Relaxed point defects in ZrNbC2 (Fd-3m)

Each is one defect in a periodic cell, named by the atoms that it adds and removes. Nearby atoms may have rearranged, and its site needn't be the most stable one. Unless it was free, the lattice is the bulk crystal's, which may come from another functional.

Cu in place of one Zr atom (C48CuNb24Zr23), relaxed in r2SCAN:
96
Lattice="9.1772 4.5886 -4.5886 -13.7658 -18.3544 4.5886 -18.3544 0 0" pbc="T T T"
C 0.043 0.043 -2.378
Zr -16.059 -4.593 -2.292
C -9.213 -4.629 -2.254
Zr -6.881 -4.59 -2.287
Nb -2.275 -4.582 -2.269
C -0.035 -4.624 -2.257
Nb -13.771 -2.279 -2.269
C -11.509 -2.334 -2.327
Zr -9.178 -2.305 -2.297
C -6.845 -2.263 -2.256
Nb -4.582 -2.28 -2.272
C -2.32 -2.319 -2.311
Zr 0.006 -2.27 -2.255
C -13.792 -0.038 -2.252
Zr -11.452 0.005 -2.301
C -9.137 0.022 -2.324
Nb -6.913 0.006 -2.312
C -4.623 -0.036 -2.255
Zr -2.267 0.005 -2.253
Nb 2.273 -0.002 -2.268
C -6.926 2.264 -2.335
C 2.258 2.255 -2.325
C 2.326 -2.254 -2.248
Cu 0.304 0.293 -0.337
Nb -18.323 -13.758 0.003
C -16.105 -13.733 0.039
Zr -20.664 -11.486 -0.002
C -18.319 -11.513 0.039
Nb -16.036 -11.453 -0.002
Zr -11.49 -11.462 -0.003
C -9.152 -11.508 0.041
Nb -6.855 -11.527 0.011
C -13.804 -11.438 -0.02
C -4.638 -11.403 -0.043
Zr -18.351 -9.185 -0.004
C -16.027 -9.22 -0.022
Nb -13.756 -9.17 0.042
Zr -9.179 -9.177 0.005
C -6.85 -9.209 -0.035
Nb -4.589 -9.155 0.01
C -20.683 -9.147 0.04
C -11.508 -9.14 0.035
Nb -20.646 -6.886 0.004
C -18.388 -6.857 -0.035
Zr -16.05 -6.902 -0.004
C -13.726 -6.92 0.036
Nb -11.471 -6.884 0.005
Zr -6.891 -6.869 0.013
C -4.554 -6.922 0.044
C -9.215 -6.85 -0.027
Nb -18.354 -4.629 -0.004
C -16.092 -4.561 0.042
Zr -13.766 -4.593 0.004
C -11.437 -4.628 -0.026
Nb -9.183 -4.595 -0.015
C -6.912 -4.551 0.036
Zr -4.58 -4.58 0.009
C -2.257 -4.62 -0.031
Nb -16.115 -2.267 0.01
C -13.794 -2.259 -0.036
Zr -11.457 -2.305 0.008
C -9.142 -2.326 0.032
Nb -6.906 -2.308 0.009
C -4.622 -2.252 -0.031
Zr -2.255 -2.259 0.017
C -15.985 -0.048 -0.041
C -6.85 -0.033 -0.032
Nb -4.636 -0.008 -0.001
C -6.977 -13.716 0.06
C -18.303 -2.382 0.06
Zr -27.527 -16.057 2.295
Zr -18.356 -16.06 2.296
Nb -13.776 -16.078 2.321
C -25.196 -16.019 2.328
Nb -22.948 -16.02 2.264
C -16.021 -16.032 2.341
Nb -25.192 -13.774 2.261
Zr -20.688 -13.774 2.264
Nb -16.04 -13.773 2.319
C -13.808 -13.796 2.33
Zr -11.491 -13.771 2.304
C -18.326 -13.731 2.263
C -9.156 -13.73 2.258
C -25.269 -11.519 2.255
Zr -22.952 -11.512 2.268
Nb -18.356 -11.488 2.286
C -16.099 -11.507 2.267
Zr -13.767 -11.465 2.305
Nb -9.17 -11.498 2.279
C -20.622 -11.447 2.324
C -11.436 -11.435 2.337
Nb -20.665 -9.187 2.285
C -22.907 -9.149 2.264
C -13.729 -9.139 2.271
C -23.002 -13.825 2.389
Zr -22.946 -18.351 4.588

Cu in place of one Nb atom (C48CuNb23Zr24), relaxed in r2SCAN:
96
Lattice="9.1772 4.5886 -4.5886 -13.7658 -18.3544 4.5886 -18.3544 0 0" pbc="T T T"
Nb -4.584 4.584 -4.583
Nb -11.436 -4.608 -2.255
Zr -6.919 -4.59 -2.27
C -0.04 -4.621 -2.264
Nb -13.763 -2.302 -2.295
C -11.502 -2.341 -2.325
Zr -9.185 -2.333 -2.269
C -6.857 -2.269 -2.251
Nb -4.584 -2.297 -2.305
C -2.322 -2.323 -2.342
Zr -0.001 -2.269 -2.334
C 2.324 -2.25 -2.266
C -13.789 -0.041 -2.253
Zr -11.457 -0.009 -2.287
C -9.141 0.028 -2.33
Nb -6.904 -0.007 -2.288
C -4.62 -0.042 -2.266
Zr -2.266 -0.006 -2.334
Nb 2.285 0.002 -2.312
C -6.922 2.255 -2.332
Zr -4.58 2.275 -2.303
Nb 0.001 2.281 -2.309
C 2.265 2.26 -2.33
Zr 4.593 2.289 -2.31
C 0.056 0.053 -2.244
C -9.243 -6.929 -0.066
C -11.523 -4.655 -0.068
Zr -22.936 -13.764 0.023
C -16.099 -13.734 0.04
Zr -13.768 -13.744 0.002
C -6.917 -13.73 0.028
Zr -20.646 -11.47 0
C -18.317 -11.516 0.019
Nb -16.083 -11.467 0.013
Zr -11.471 -11.475 -0.004
C -9.143 -11.519 0.028
Nb -6.867 -11.478 -0.014
C -13.803 -11.433 -0.034
C -4.624 -11.427 -0.026
Zr -18.362 -9.179 -0.039
C -16.026 -9.217 -0.035
Nb -13.767 -9.166 0.013
C -11.514 -9.157 0.035
Zr -9.176 -9.215 -0.005
C -6.847 -9.212 -0.041
Nb -4.589 -9.17 0.004
C -20.694 -9.142 0.017
Nb -20.636 -6.898 0.004
C -18.398 -6.851 -0.034
Zr -16.084 -6.89 0.008
C -13.75 -6.923 0.036
Zr -6.915 -6.859 -0.005
C -4.556 -6.921 0.04
Nb -11.429 -6.844 -0.021
Nb -18.357 -4.591 -0.002
C -16.106 -4.557 0.029
Zr -13.812 -4.595 0.001
Zr -4.556 -4.586 -0.006
C -2.257 -4.625 -0.035
C -18.313 -2.33 0.029
Nb -16.076 -2.289 -0.004
C -13.8 -2.261 -0.043
Zr -11.449 -2.331 -0.003
Nb -6.9 -2.312 -0.002
C -4.61 -2.256 -0.042
Zr -2.274 -2.29 -0.014
C -16.013 -0.036 -0.025
C -6.841 -0.028 -0.039
Nb -4.58 -0.007 -0.017
C -6.825 -4.538 0.052
C -9.125 -2.245 0.052
Cu -8.855 -4.281 0.312
C -18.317 -13.749 2.25
C -9.143 -13.736 2.246
C -18.423 -9.245 2.246
Nb -22.952 -16.051 2.307
C -25.197 -16.026 2.326
C -16.014 -16.036 2.321
Nb -25.237 -13.766 2.292
C -22.978 -13.799 2.333
Zr -20.64 -13.765 2.307
Nb -16.067 -13.764 2.293
C -13.804 -13.791 2.337
Zr -11.478 -13.77 2.278
C -25.277 -11.511 2.255
Zr -22.946 -11.466 2.309
C -16.106 -11.499 2.265
Zr -13.775 -11.458 2.298
Nb -9.175 -11.483 2.28
C -20.618 -11.439 2.328
Nb -18.371 -11.436 2.328
C -11.438 -11.436 2.326
Nb -11.453 -9.173 2.276
Zr -6.903 -9.172 2.285
C -22.925 -9.14 2.251
C -13.735 -9.138 2.259

Cu in place of one C atom (C47CuNb24Zr24), relaxed in r2SCAN:
96
Lattice="9.1772 4.5886 -4.5886 -13.7658 -18.3544 4.5886 -18.3544 0 0" pbc="T T T"
C -9.206 -4.615 -2.258
Zr -6.869 -4.574 -2.292
Nb -2.278 -4.625 -2.273
C -0.037 -4.628 -2.255
Zr 2.29 -4.573 -2.289
Nb -11.506 -4.38 -2.325
Nb -13.796 -2.278 -2.284
C -11.502 -2.299 -2.324
Zr -9.151 -2.286 -2.289
C -6.845 -2.259 -2.257
Nb -4.622 -2.291 -2.286
C -2.325 -2.325 -2.301
Zr 0.025 -2.289 -2.286
C 2.328 -2.26 -2.261
C -13.8 -0.031 -2.266
Zr -11.468 -0.001 -2.295
C -9.137 0.036 -2.33
Nb -6.887 0.02 -2.302
Zr -2.291 0.021 -2.284
C 0.036 0.036 -2.33
Nb 2.3 -0.022 -2.297
C -6.909 2.242 -2.327
Zr -4.567 2.292 -2.294
Nb -0.023 2.294 -2.299
C 2.262 2.259 -2.349
C -4.627 -0.034 -2.248
Zr -20.667 -11.489 -0.149
Zr -22.94 -13.763 0.01
Nb -18.358 -13.743 0.017
C -16.087 -13.73 0.031
C -6.922 -13.734 0.036
C -18.308 -11.514 0.027
Nb -16.04 -11.463 -0.016
Zr -11.463 -11.473 0.022
C -9.141 -11.508 0.04
Nb -6.883 -11.471 -0.018
C -13.793 -11.445 -0.036
C -4.626 -11.434 -0.043
Zr -18.365 -9.19 0.02
C -16.023 -9.213 -0.036
Nb -13.748 -9.158 -0.006
Zr -9.186 -9.156 -0.015
C -6.844 -9.216 -0.039
Nb -4.573 -9.188 0.017
C -20.685 -9.131 0.031
C -11.505 -9.145 0.046
Zr -16.064 -6.882 0.014
C -9.208 -6.852 -0.028
Zr -6.867 -6.877 0.016
C -4.546 -6.911 0.03
Nb -2.29 -6.864 -0.034
C -18.39 -6.838 -0.038
Nb -18.349 -4.583 0.009
C -16.096 -4.553 0.043
Zr -13.75 -4.605 -0.01
C -11.437 -4.621 -0.035
Nb -9.214 -4.627 -0.044
Zr -4.583 -4.583 -0.003
C -2.255 -4.617 -0.028
C -6.914 -4.547 0.034
C -18.319 -2.337 0.035
Nb -16.057 -2.293 -0.021
C -13.803 -2.257 -0.041
Zr -11.466 -2.282 0.02
C -9.138 -2.321 0.035
Nb -6.886 -2.304 0.017
C -4.627 -2.255 -0.028
Zr -2.293 -2.294 -0.001
C -16.023 -0.038 -0.04
Zr -9.17 0.004 -0.005
C -6.844 -0.037 -0.035
Nb -4.589 -0.006 -0.002
C -13.736 -6.916 0.051
Nb -11.498 -6.913 0.207
Zr -27.509 -16.057 2.295
C -25.199 -16.022 2.33
Nb -22.969 -16.047 2.31
C -16.024 -16.029 2.327
Zr -20.661 -13.912 2.276
Nb -25.239 -13.777 2.302
C -22.981 -13.809 2.325
Nb -16.039 -13.787 2.295
C -13.793 -13.801 2.326
C -18.309 -13.737 2.257
Zr -11.471 -13.744 2.291
C -9.142 -13.727 2.252
C -25.292 -11.503 2.266
Zr -23.09 -11.489 2.282
Nb -18.144 -11.5 2.262
C -16.059 -11.501 2.262
Zr -13.774 -11.471 2.29
Nb -9.141 -11.48 2.29
C -11.432 -11.434 2.331
C -22.909 -9.128 2.252
C -13.726 -9.142 2.274
Cu -20.58 -11.404 2.36
